Relaxed structures from a DFT study of gaseous RuOBr3; name: tribromooxoruthenium

They can include metastable forms and fragments. An ion may have rearranged or come apart. Learned potentials proposed many of the starting structures.

The neutral form of RuOBr3 (3 Br, 1 O and 1 Ru atoms, doublet), relaxed in ωB97X-D3(BJ):
5
pbc="F F F"
Ru 0.008 -0.329 0.012
O 0.384 -1.717 -0.731
Br -2.237 0.23 0.26
Br 0.569 1.469 -1.384
Br 1.276 0.347 1.842

The cation of RuOBr3 (3 Br, 1 O and 1 Ru atoms, charge +1, triplet), relaxed in ωB97X-D3(BJ):
5
pbc="F F F"
Ru 0.045 -0.204 -0.082
O 0.368 -1.674 -0.673
Br -2.155 0.131 0.381
Br 0.612 1.489 -1.488
Br 1.129 0.258 1.862

The anion of RuOBr3 (3 Br, 1 O and 1 Ru atoms, charge -1, singlet), relaxed in ωB97X-D3(BJ):
5
pbc="F F F"
Ru 0.073 -0.323 -0.116
O 0.412 -1.823 -0.653
Br -2.227 0.2 0.391
Br 0.616 1.54 -1.55
Br 1.125 0.406 1.929
